Relaxed structures from a DFT study of these cases:
- solid SiBr4; molecular crystal, 8 formula units per primitive cell
- gaseous SiBr4; 8 formula units per primitive cell

They can include metastable forms, forms that only their symmetry keeps from distorting, and reference structures, such as a clean host or a free molecule. Many lattices were held, and may come from another functional.

The crystal (SiBr4), relaxed in rev-vdW-DF2 with the lattice free:
{"group": "Pa-3", "cell": {"a": 10.972}, "sites": [["Br", "8c", 0.2466, 0.7466, 0.7534], ["Br", "24d", 0.0091, 0.7471, 0.9816], ["Si", "8c", 0.1303, 0.6303, 0.8697]]}
